Relaxed surfaces of HgSnB2O6 (R-3)

Miller indices refer to the conventional cell with roughly a = 4.8 Å, c = 16.0 Å. A slab's termination, or an adsorbate's site, needn't be the most stable one. Unless it was free, the lattice is the bulk crystal's, which may come from another functional.

A (01-12) slab (6 B, 3 Hg, 18 O and 3 Sn atoms), relaxed in r2SCAN+rVV10:
30
Lattice="4.8923 0 0 0 5.9795 0 0 0 25.3468" pbc="T T F"
O 1.218 5.011 7.415
B 4.801 4.994 7.731
O 3.939 0.118 7.861
O 4.096 3.842 8.092
Hg 4.858 1.905 8.862
Sn 2.512 4.926 8.93
O 1.861 3.145 9.733
O 0.993 0.001 9.915
O 3.63 5.442 10.59
B 0.098 5.387 10.782
B 2.441 2.603 10.87
O 3.809 2.547 10.971
O 1.647 2.073 11.858
O 0.599 4.777 11.911
Sn 0 2.965 12.673
Hg 2.446 5.955 12.673
O 4.293 1.153 13.436
O 3.245 3.857 13.489
O 1.083 3.383 14.376
B 2.451 3.327 14.476
B 4.795 0.543 14.565
O 1.262 0.488 14.757
O 3.899 5.929 15.431
O 3.031 2.786 15.614
Sn 2.38 1.004 16.417
Hg 0.035 4.025 16.484
O 0.797 2.088 17.255
O 0.953 5.812 17.486
B 0.091 0.936 17.616
O 3.674 0.919 17.932

A (0001) slab (12 B, 6 Hg, 36 O and 6 Sn atoms), relaxed in r2SCAN+rVV10:
60
Lattice="4.8923 0 0 0 8.4737 0 0 0 30.091" pbc="T T F"
Hg 0.037 0.042 7.89
O 3.94 1.848 8.372
O 2.103 8.336 8.403
O 1.29 2.633 8.529
O 3.828 6.765 8.492
B 4.857 2.912 8.556
B 2.471 6.988 8.556
O 4.275 4.1 8.702
O 1.606 5.989 8.65
Sn 2.422 1.53 9.725
Sn 0.029 5.588 9.81
O 3.489 0.161 10.84
B 4.858 0.02 10.908
O 0.77 1.133 10.889
O 3.025 2.992 11.007
B 2.476 4.257 11.01
O 0.524 7.244 10.962
O 1.114 4.394 11.072
O 3.283 5.368 11.051
Hg 0.015 2.828 12.427
Hg 2.432 7.077 12.387
O 1.642 0.291 13.831
O 3.818 1.256 13.823
O 1.892 2.66 13.845
B 2.451 1.406 13.857
O 4.087 4.54 13.863
O 1.363 5.526 13.876
B 4.888 5.656 13.886
O 4.318 6.909 13.86
Sn 0 0 15.045
Sn 2.446 4.237 15.045
O 0.574 1.565 16.231
B 0.004 2.818 16.205
O 3.529 2.948 16.215
O 0.805 3.934 16.228
O 3.001 5.814 16.246
B 2.441 7.068 16.234
O 1.074 7.218 16.268
O 3.251 8.183 16.26
Hg 2.46 1.397 17.704
Hg 4.877 5.646 17.664
O 1.61 3.106 19.04
O 3.778 4.08 19.019
O 4.369 1.23 19.129
B 2.416 4.217 19.081
O 1.867 5.482 19.084
O 4.122 7.341 19.202
B 0.035 8.454 19.183
O 1.403 8.313 19.251
Sn 4.863 2.886 20.281
Sn 2.471 6.944 20.366
O 3.287 2.485 21.441
O 0.617 4.373 21.389
B 2.422 1.486 21.535
B 0.035 5.562 21.535
O 1.064 1.708 21.599
O 3.602 5.84 21.562
O 2.789 0.138 21.688
O 0.952 6.626 21.719
Hg 4.855 8.432 22.201

A (10-17) slab (24 B, 12 Hg, 72 O and 12 Sn atoms), relaxed in r2SCAN+rVV10:
120
Lattice="9.7846 0 0 -2.4462 11.2031 0 0 0 26.239" pbc="T T F"
O 0.748 8.078 7.206
O 5.651 8.196 7.192
O -1.456 8.831 7.393
O 3.402 8.907 7.647
B -0.067 9.047 7.669
B 4.736 9.08 7.698
Hg 7.301 10.702 7.795
O 4.13 4.336 8.019
O -0.753 4.337 8.116
O 5.225 10.292 8.25
Sn 2.257 7.423 8.3
Sn 7.112 7.371 8.251
O 0.309 10.199 8.286
B 4.666 5.488 8.431
O 6.062 5.667 8.366
B -0.218 5.509 8.49
O 1.173 5.692 8.487
O 3.927 6.529 9.006
O -0.987 6.581 8.981
O 0.908 0.969 9.053
Hg 2.383 3.729 9.09
Hg 7.254 3.706 9.111
O 5.679 0.813 9.181
O 8.452 1.59 9.606
O 3.53 1.671 9.684
B 0.001 1.831 9.677
B 4.898 1.781 9.694
O 6.673 8.256 10.006
Sn 0.044 11.166 10.035
O 1.788 8.213 10.092
Sn 4.78 11.187 10.086
O 0.568 2.928 10.281
O 5.479 2.937 10.252
B 7.265 9.4 10.524
O -1.158 9.516 10.539
B 2.394 9.365 10.564
O 3.76 9.457 10.594
O 6.471 10.413 10.975
O 1.614 10.371 11.053
Hg 4.8 7.411 11.152
Hg -0.097 7.453 11.183
O 3.238 4.544 11.274
O 8.136 4.564 11.271
O 1.068 5.42 11.666
O 5.961 5.424 11.662
O 1.871 0.799 11.832
B 2.435 5.525 11.779
B 7.331 5.541 11.774
O 6.752 0.798 11.918
Sn 0.001 3.724 12.102
Sn 4.897 3.709 12.087
O 2.977 6.666 12.334
O 7.863 6.693 12.321
B 2.435 1.905 12.431
B 7.322 1.918 12.475
O 8.694 2.037 12.545
O 3.806 2.022 12.555
O 1.626 2.863 12.995
O 6.521 2.891 13.024
Hg 0.011 0.017 13.082
Hg 4.881 0.009 13.157
O 5.71 8.338 13.215
O 0.82 8.366 13.244
O -1.36 9.208 13.684
O 3.537 9.193 13.694
B 0.012 9.325 13.808
B 4.908 9.311 13.764
O 4.368 4.536 13.918
O -0.531 4.564 13.905
Sn 2.445 7.505 14.137
Sn 7.334 7.52 14.152
O 5.479 10.431 14.321
O 0.575 10.431 14.407
B 0.011 5.704 14.46
B 4.9 5.688 14.465
O 1.379 5.809 14.573
O 6.27 5.806 14.577
O -0.792 6.685 14.965
O 4.095 6.665 14.968
Hg 2.543 3.777 15.056
Hg 7.43 3.818 15.087
O 0.832 0.858 15.186
O 5.759 0.817 15.264
O 8.47 1.772 15.645
O 3.604 1.714 15.7
B 4.966 1.83 15.715
B 0.052 1.864 15.675
O 1.878 8.302 15.958
O 6.752 8.293 15.987
O 0.658 3.016 16.147
Sn 7.45 0.043 16.153
Sn 2.402 0.064 16.204
O 5.557 2.974 16.233
B 7.333 9.448 16.545
B 2.445 9.399 16.562
O -1.083 9.559 16.555
O 3.779 9.64 16.633
Hg 0.063 7.501 17.149
Hg 4.977 7.524 17.128
O 6.552 10.416 17.058
O 8.304 4.701 17.233
O 1.538 10.261 17.186
O 3.433 4.649 17.258
B 2.664 5.721 17.749
O 1.274 5.537 17.752
B 7.565 5.742 17.808
Sn 0.19 3.806 17.939
O 6.168 5.562 17.873
O 7.006 0.938 17.989
O 2.137 1.03 17.953
Sn 5.118 3.858 17.988
O 3.2 6.892 18.123
O 8.101 6.893 18.22
Hg 4.93 0.528 18.444
B 7.495 2.15 18.541
B 2.513 2.183 18.57
O 8.828 2.323 18.592
O 3.903 2.398 18.845
O 6.58 3.033 19.047
O 1.698 3.151 19.033

A (10-14) slab (8 B, 4 Hg, 24 O and 4 Sn atoms), relaxed in r2SCAN+rVV10:
40
Lattice="4.8923 0 0 0 7.7259 0 0 0 24.8402" pbc="T T F"
O 0.846 3.292 7.337
O 4.241 7.039 7.278
B 4.769 0.371 7.899
O 1.273 0.576 7.911
O 3.54 3.958 8.018
Hg 2.415 6.175 8.044
B 0.024 4.07 8.098
Sn 2.333 2.305 8.213
O 4.009 1.288 8.651
O 0.601 5.011 8.968
O 1.84 2.573 10.141
O 3.259 6.415 10.34
B 2.432 3.551 10.923
Sn 0.008 5.378 10.926
O 1.081 7.133 10.94
Hg 4.815 1.463 10.955
O 3.803 3.629 10.971
B 2.449 7.215 11.098
O 1.642 4.384 11.661
O 2.984 0.435 11.943
O 4.354 5.723 12.897
O 0.804 1.774 13.18
B 4.89 6.669 13.742
Sn 2.438 0.78 13.915
O 3.535 2.529 13.869
B 0.014 2.606 13.917
Hg 2.524 4.695 13.886
O 1.366 6.751 13.9
O 4.08 7.469 14.5
O 0.606 3.584 14.699
O 1.845 1.146 15.872
O 3.329 4.87 16.189
Sn 0.113 3.853 16.627
B 2.422 2.088 16.742
O 3.798 2.2 16.822
Hg 0.031 7.709 16.796
O 1.173 5.582 16.929
B 2.569 5.787 16.941
O 1.601 2.866 17.503
O 3.097 6.844 17.563

A (0001) slab (16 B, 8 Hg, 48 O and 8 Sn atoms), relaxed in r2SCAN+rVV10 with the first 22 atoms held:
80
Lattice="4.8923 0 0 0 8.4737 0 0 0 35.3613" pbc="T T F"
Sn 0 0 15.045
Sn 2.446 4.237 15.045
O 0.563 1.57 16.241
B 0 2.825 16.219
O 3.525 2.964 16.241
O 0.805 3.939 16.241
O 3.009 5.807 16.241
B 2.446 7.061 16.219
O 1.078 7.201 16.241
O 3.251 8.176 16.241
Hg 2.446 1.412 17.681
Hg 0 5.649 17.681
B 0 0 19.142
O 4.329 1.254 19.12
O 1.642 3.122 19.12
O 3.814 4.097 19.12
B 2.446 4.237 19.142
O 1.883 5.491 19.12
O 4.088 7.359 19.12
O 1.368 8.334 19.12
Sn 0 2.825 20.316
Sn 2.446 7.061 20.316
Hg 0.035 0.026 7.889
O 3.945 1.836 8.377
O 2.103 8.329 8.399
O 1.293 2.628 8.532
O 3.823 6.754 8.494
B 4.859 2.902 8.559
O 1.6 5.982 8.644
B 2.467 6.98 8.554
O 4.273 4.089 8.703
Sn 2.422 1.52 9.726
Sn 0.028 5.578 9.81
O 3.49 0.15 10.839
B 4.858 0.01 10.907
O 0.77 1.124 10.891
O 3.023 2.98 11.012
B 2.478 4.247 11.01
O 0.526 7.235 10.957
O 1.115 4.385 11.069
O 3.284 5.357 11.052
Hg 0.018 2.823 12.425
Hg 2.431 7.072 12.388
O 1.64 0.295 13.828
O 3.818 1.263 13.83
O 4.323 6.909 13.848
B 2.45 1.407 13.861
O 1.888 2.66 13.856
O 4.088 4.536 13.864
O 1.363 5.519 13.869
B 4.888 5.654 13.882
O 3.016 0.153 21.513
B 2.45 1.407 21.48
O 1.083 1.543 21.492
O 3.25 2.525 21.497
O 0.558 4.402 21.505
B 4.888 5.655 21.5
O 3.521 5.799 21.531
O 0.806 6.767 21.533
Hg 2.428 4.238 22.936
Hg 0.015 8.463 22.973
O 4.055 1.704 24.309
O 1.331 2.676 24.292
O 4.315 4.081 24.349
B 4.861 2.815 24.351
O 1.92 8.3 24.404
O 1.676 5.937 24.47
O 3.848 6.911 24.522
B 2.48 7.052 24.454
Sn 2.418 1.484 25.552
Sn 0.024 5.541 25.635
O 0.846 1.079 26.718
O 3.065 2.972 26.658
B 4.871 0.081 26.807
B 2.479 4.16 26.803
O 1.153 4.433 26.83
O 3.515 0.307 26.867
O 3.393 5.226 26.984
O 0.343 7.206 26.962
Hg 2.411 7.035 27.472

A (01-12) slab (10 B, 5 Hg, 30 O and 5 Sn atoms), relaxed in r2SCAN+rVV10 with the first 18 atoms held:
50
Lattice="4.8923 0 0 0 5.9795 0 0 0 32.8156" pbc="T T F"
O 4.329 1.169 13.493
O 3.251 3.878 13.5
O 1.078 3.418 14.36
B 2.446 3.332 14.472
B 0 0.597 14.609
O 1.368 0.511 14.721
O 4.088 0.05 15.581
O 3.009 2.759 15.588
Sn 2.446 0.964 16.408
Hg 0 3.953 16.408
O 0.805 1.877 17.235
O 1.883 5.148 17.227
O 3.525 1.416 18.094
B 0 1.331 18.207
B 2.446 4.575 18.343
O 3.814 4.489 18.455
O 0.563 0.758 19.323
O 1.642 4.029 19.315
O 1.215 4.992 7.412
B 4.798 4.976 7.729
O 3.935 0.099 7.854
O 4.094 3.825 8.098
Hg 4.856 1.893 8.86
Sn 2.509 4.917 8.928
O 1.862 3.139 9.735
O 0.989 0.002 9.906
O 3.627 5.446 10.588
B 0.097 5.385 10.778
B 2.44 2.598 10.873
O 3.808 2.536 10.976
O 1.648 2.071 11.863
O 0.601 4.771 11.898
Sn 4.889 2.967 12.672
Hg 2.478 5.962 12.668
Hg 2.415 1.945 20.148
Sn 0.003 4.939 20.143
O 4.292 3.136 20.918
O 3.244 5.836 20.953
O 1.084 5.371 21.839
B 2.453 5.309 21.942
B 4.795 2.522 22.038
O 1.266 2.461 22.228
O 3.903 1.926 22.91
O 3.03 4.768 23.08
Sn 2.383 2.989 23.888
Hg 0.036 0.034 23.956
O 0.798 4.081 24.717
O 0.957 1.828 24.962
B 0.094 2.931 25.087
O 3.678 2.915 25.403
